Relaxed surfaces of TiMo3Sr4O12 (P4/mmm)

Miller indices refer to the conventional cell with roughly a = 4.0 Å, c = 15.8 Å. A slab's termination, or an adsorbate's site, needn't be the most stable one. Unless it was free, the lattice is the bulk crystal's, which may come from another functional.

A (001) slab (6 Mo, 24 O, 8 Sr and 2 Ti atoms), relaxed in r2SCAN with the first 16 atoms held:
40
Lattice="5.6142 0 0 0 5.6142 0 0 0 29.2155" pbc="T T F"
Mo 0 0 13.584
O 1.404 1.404 13.601
O 4.211 1.404 13.601
Mo 2.807 2.807 13.584
O 1.404 4.211 13.601
O 4.211 4.211 13.601
O 0 0 15.603
Sr 2.807 0 15.554
Sr 0 2.807 15.554
O 2.807 2.807 15.603
Mo 0 0 17.55
O 1.404 1.404 17.55
O 4.211 1.404 17.55
Mo 2.807 2.807 17.55
O 1.404 4.211 17.55
O 4.211 4.211 17.55
O 0 0 7.7
O 2.807 2.807 7.7
Sr 2.807 0 7.933
Sr 0 2.807 7.933
Ti 0 0 9.585
O 1.404 1.404 9.645
O 4.211 1.404 9.645
Ti 2.807 2.807 9.585
O 1.404 4.211 9.645
O 4.211 4.211 9.645
O 0 0 11.596
Sr 2.807 0 11.579
Sr 0 2.807 11.579
O 2.807 2.807 11.596
O 0 0 19.515
O 2.807 2.807 19.515
Sr 2.807 0 19.662
Sr 0 2.807 19.662
Mo 0 0 21.455
O 1.404 1.404 21.481
O 4.211 1.404 21.481
Mo 2.807 2.807 21.455
O 1.404 4.211 21.481
O 4.211 4.211 21.481

A (001) slab (6 Mo, 24 O, 8 Sr and 2 Ti atoms), relaxed in r2SCAN with the first 20 atoms held:
40
Lattice="5.6142 0 0 0 5.6142 0 0 0 29.2703" pbc="T T F"
O 0 0 11.643
O 2.807 2.807 11.643
Sr 2.807 0 11.692
Sr 0 2.807 11.692
O 1.404 1.404 13.645
O 4.211 1.404 13.645
O 1.404 4.211 13.645
O 4.211 4.211 13.645
Mo 0 0 13.662
Mo 2.807 2.807 13.662
O 0 0 15.669
Sr 2.807 0 15.723
Sr 0 2.807 15.723
O 2.807 2.807 15.669
Ti 0 0 17.608
O 1.404 1.404 17.608
O 4.211 1.404 17.608
Ti 2.807 2.807 17.608
O 1.404 4.211 17.608
O 4.211 4.211 17.608
O 0 0 7.68
O 2.807 2.807 7.68
Sr 2.807 0 7.938
Sr 0 2.807 7.938
Mo 0 0 9.664
O 1.404 1.404 9.671
O 4.211 1.404 9.671
Mo 2.807 2.807 9.664
O 1.404 4.211 9.671
O 4.211 4.211 9.671
O 0 0 19.529
O 2.807 2.807 19.529
Sr 2.807 0 19.581
Sr 0 2.807 19.581
Mo 0 0 21.469
O 1.404 1.404 21.504
O 4.211 1.404 21.504
Mo 2.807 2.807 21.469
O 1.404 4.211 21.504
O 4.211 4.211 21.504

A (100) slab (18 Mo, 72 O, 24 Sr and 6 Ti atoms), relaxed in r2SCAN with the first 40 atoms held:
120
Lattice="7.9397 0 0 0 15.8229 0 0 0 25.3246" pbc="T T F"
Ti 0 0 11.67
O 1.985 0 11.67
Ti 3.97 0 11.67
O 5.955 0 11.67
O 0 1.939 11.67
O 3.97 1.939 11.67
Mo 0 3.946 11.67
Mo 3.97 3.946 11.67
O 1.985 3.963 11.67
O 5.955 3.963 11.67
O 0 5.964 11.67
O 3.97 5.964 11.67
Mo 0 7.911 11.67
O 1.985 7.911 11.67
Mo 3.97 7.911 11.67
O 5.955 7.911 11.67
O 0 9.859 11.67
O 3.97 9.859 11.67
Mo 0 11.877 11.67
O 1.985 11.86 11.67
Mo 3.97 11.877 11.67
O 5.955 11.86 11.67
O 0 13.884 11.67
O 3.97 13.884 11.67
O 0 0 13.655
O 3.97 0 13.655
Sr 1.985 1.885 13.655
Sr 5.955 1.885 13.655
O 0 3.963 13.655
O 3.97 3.963 13.655
Sr 1.985 5.915 13.655
Sr 5.955 5.915 13.655
O 0 7.911 13.655
O 3.97 7.911 13.655
Sr 1.985 9.908 13.655
Sr 5.955 9.908 13.655
O 0 11.86 13.655
O 3.97 11.86 13.655
Sr 1.985 13.938 13.655
Sr 5.955 13.938 13.655
O 1.985 3.947 7.729
O 5.955 3.947 7.729
O 0 5.958 7.678
O 3.97 5.958 7.678
O 1.985 7.911 7.743
O 5.955 7.911 7.743
O 0 9.865 7.678
O 3.97 9.865 7.678
O 1.985 11.876 7.729
O 5.955 11.876 7.729
O 1.985 0 7.809
O 5.955 0 7.809
O 0 1.955 7.77
O 3.97 1.955 7.77
Mo 0 3.936 7.755
Mo 3.97 3.936 7.755
Mo 0 7.911 7.761
Mo 3.97 7.911 7.761
Mo 0 11.887 7.755
Mo 3.97 11.887 7.755
O 0 13.868 7.77
O 3.97 13.868 7.77
Ti 0 0 7.867
Ti 3.97 0 7.867
Sr 1.985 5.919 9.54
Sr 5.955 5.919 9.54
Sr 1.985 9.904 9.54
Sr 5.955 9.904 9.54
Sr 1.985 1.93 9.594
Sr 5.955 1.93 9.594
Sr 1.985 13.893 9.594
Sr 5.955 13.893 9.594
O 0 0 9.695
O 3.97 0 9.695
O 0 4.005 9.684
O 3.97 4.005 9.684
O 0 7.911 9.667
O 3.97 7.911 9.667
O 0 11.818 9.684
O 3.97 11.818 9.684
O 1.985 0 15.635
O 5.955 0 15.635
Ti 0 0 15.71
Ti 3.97 0 15.71
O 0 1.947 15.664
O 3.97 1.947 15.664
Mo 0 3.962 15.678
O 1.985 3.968 15.666
Mo 3.97 3.962 15.678
O 5.955 3.968 15.666
O 0 5.967 15.669
O 3.97 5.967 15.669
Mo 0 7.911 15.712
O 1.985 7.911 15.701
Mo 3.97 7.911 15.712
O 5.955 7.911 15.701
O 0 9.856 15.669
O 3.97 9.856 15.669
Mo 0 11.861 15.678
O 1.985 11.855 15.666
Mo 3.97 11.861 15.678
O 5.955 11.855 15.666
O 0 13.876 15.664
O 3.97 13.876 15.664
Sr 1.985 1.966 17.394
Sr 5.955 1.966 17.394
Sr 1.985 13.857 17.394
Sr 5.955 13.857 17.394
Sr 1.985 5.91 17.483
Sr 5.955 5.91 17.483
Sr 1.985 9.913 17.483
Sr 5.955 9.913 17.483
O 0 0 17.608
O 3.97 0 17.608
O 0 3.975 17.693
O 3.97 3.975 17.693
O 0 7.911 17.715
O 3.97 7.911 17.715
O 0 11.848 17.693
O 3.97 11.848 17.693

A (101) slab (18 Mo, 72 O, 24 Sr and 6 Ti atoms, net moment 0.9 μB), relaxed in r2SCAN with the first 44 atoms held:
120
Lattice="7.9397 0 0 3.9698 16.3133 0 0 0 26.9655" pbc="T T F"
Sr 1.985 4.288 11.55
Sr 5.955 4.288 11.55
O 3.97 12.501 11.565
O 7.94 12.501 11.565
O 3.97 6.225 12.036
O 7.94 6.225 12.036
Ti 3.97 14.381 12.036
O 5.955 14.381 12.036
Ti 7.94 14.381 12.036
O 9.925 14.381 12.036
Sr 5.955 8.161 12.522
Sr 9.925 8.161 12.522
O 3.97 16.261 12.508
O 7.94 16.261 12.508
O 1.985 1.911 13.001
Mo 3.97 1.895 12.996
O 5.955 1.911 13.001
Mo 7.94 1.895 12.996
O 3.97 10.055 12.997
O 7.94 10.055 12.997
O 3.97 3.853 13.488
O 7.94 3.853 13.488
Sr 5.955 12.07 13.503
Sr 9.925 12.07 13.503
O 1.985 5.741 13.962
Mo 3.97 5.741 13.962
O 5.955 5.741 13.962
Mo 7.94 5.741 13.962
O 3.97 13.898 13.962
O 7.94 13.898 13.962
O 3.97 7.63 14.435
O 7.94 7.63 14.435
Sr 5.955 15.726 14.42
Sr 9.925 15.726 14.42
O 3.97 1.428 14.926
O 7.94 1.428 14.926
Mo 3.97 9.588 14.927
O 5.955 9.572 14.922
Mo 7.94 9.588 14.927
O 9.925 9.572 14.922
Sr 1.985 3.322 15.401
Sr 5.955 3.322 15.401
O 3.97 11.535 15.415
O 7.94 11.535 15.415
O 3.906 13.496 7.938
Sr 1.956 5.544 7.997
O 6.054 15.137 8.099
O 9.71 15.192 8.13
O 8.156 7.369 8.241
O 3.735 7.42 8.254
Ti 4.12 15.173 8.287
Ti 7.94 15.519 8.427
O 7.983 0.917 8.611
Sr 5.945 8.995 8.813
O 3.915 0.919 8.869
O 1.993 3.053 8.897
Sr 9.906 9.116 8.875
Mo 7.95 2.769 9.123
Mo 4.01 2.91 9.202
O 4.023 10.834 9.185
O 7.904 11.017 9.153
O 5.977 2.773 9.267
O 4.016 4.864 9.526
O 7.928 4.801 9.576
Sr 5.877 12.827 9.627
Sr 10.018 12.934 9.612
Mo 3.992 6.719 10.058
Mo 7.909 6.686 10.056
O 5.95 6.8 10.091
O 7.903 14.754 10.074
O 3.998 14.959 10.12
O 1.985 6.64 10.2
Sr 6.047 0.447 10.552
O 7.962 8.586 10.645
Sr 1.957 0.463 10.659
O 3.935 8.563 10.707
O 8.054 2.445 11.05
O 3.829 2.505 11.081
Mo 3.971 10.531 11.086
O 5.957 10.506 11.105
Mo 7.936 10.57 11.074
O 9.923 10.556 11.082
O 3.84 5.27 15.93
Ti 3.961 13.409 15.91
O 5.957 13.416 15.867
Ti 7.947 13.366 15.925
O 9.921 13.409 15.853
O 8.145 5.285 15.965
O 3.942 15.347 16.21
O 7.966 15.321 16.268
Sr 2.042 7.18 16.358
Sr 5.865 7.157 16.406
O 1.985 0.941 16.711
O 5.954 0.904 16.843
Mo 7.908 0.916 16.845
O 3.962 8.986 16.824
Mo 4.001 0.929 16.853
O 7.942 9.321 16.992
O 8.004 2.838 17.323
O 3.9 2.853 17.346
Sr 5.878 11.109 17.32
Sr 9.989 11.14 17.339
O 5.943 4.833 17.62
Mo 3.946 4.844 17.827
Mo 7.905 4.773 17.836
O 7.964 13 17.791
O 3.945 13.131 17.755
Sr 5.963 14.82 17.995
Sr 9.921 14.867 18.029
O 1.988 4.607 18.183
O 3.951 6.712 18.374
O 0.198 0.276 18.607
O 3.765 0.288 18.625
O 7.894 6.522 18.718
Mo 7.927 8.353 18.655
O 5.973 8.636 18.688
O 9.876 8.621 18.714
Mo 3.951 8.689 18.697
Sr 1.994 2.155 18.886
O 3.95 10.433 19.129

A (112) slab (12 Mo, 48 O, 16 Sr and 4 Ti atoms), relaxed in r2SCAN with the first 30 atoms held:
80
Lattice="5.6142 0 0 0 16.7894 0 0 0 25.982" pbc="T T F"
O 0 13.085 11.02
Sr 2.807 13.136 11.038
O 1.404 2.327 11.671
O 4.211 2.327 11.671
Mo 2.807 6.517 11.668
O 1.404 10.708 11.666
O 4.211 10.708 11.666
Ti 0 14.912 11.668
Sr 0 8.399 12.336
O 2.807 8.353 12.319
O 0 16.739 12.316
Sr 2.807 16.688 12.299
Mo 0 1.841 12.988
O 1.404 6.048 12.991
O 4.211 6.048 12.991
Mo 2.807 10.255 12.994
O 1.404 14.443 12.991
O 4.211 14.443 12.991
Sr 2.807 3.697 13.646
O 0 3.744 13.663
O 2.807 12.146 13.666
Sr 0 12.197 13.683
O 1.404 1.388 14.316
O 4.211 1.388 14.316
Mo 0 5.579 14.314
O 1.404 9.769 14.311
O 4.211 9.769 14.311
Ti 2.807 13.973 14.314
Sr 0 15.75 14.944
O 2.807 15.8 14.962
O 5.143 6.366 7.762
Mo 2.801 12.505 7.855
O 3.112 14.404 7.901
O 1.856 7.864 8.134
O 1.053 16.308 8.101
Sr 2.946 5.569 8.431
Sr 5.546 14.182 8.598
O 1.311 11.919 8.832
Mo 0.218 7.499 8.937
O 4.136 11.728 8.925
Ti 2.522 15.981 9.019
O 1.453 3.361 9.157
O 4.248 3.392 9.189
O 2.908 0.913 9.615
Sr 5.567 1.222 9.591
O 5.56 9.265 9.589
Sr 2.92 9.353 9.746
O 4.085 7.023 10.198
Mo 2.811 2.861 10.252
Mo 5.606 11.216 10.283
O 4.34 15.407 10.262
O 1.164 6.745 10.411
O 1.587 15.233 10.421
Sr 5.592 4.595 11.018
O 2.828 4.658 11.065
O 0.021 7.437 14.917
Sr 2.785 7.501 14.964
O 3.971 5.35 15.57
O 4.394 13.653 15.561
Mo 2.799 0.88 15.699
Mo 0.003 9.236 15.73
O 1.532 13.479 15.72
O 1.278 5.072 15.784
Sr 0.113 2.744 16.236
O 2.753 2.831 16.393
Sr 2.76 10.875 16.391
O 0.101 11.183 16.367
O 1.441 8.704 16.793
O 4.26 8.736 16.825
Mo 3.026 4.597 17.046
Ti 5.329 12.905 16.963
O 4.118 0.177 17.15
O 1.329 0.368 17.056
Sr 2.738 14.703 17.384
Sr 0.14 6.527 17.551
O 4.664 4.232 17.849
O 3.859 12.577 17.881
O 0.304 14.483 18.081
Mo 5.607 16.382 18.127
O 2.338 5.733 18.219
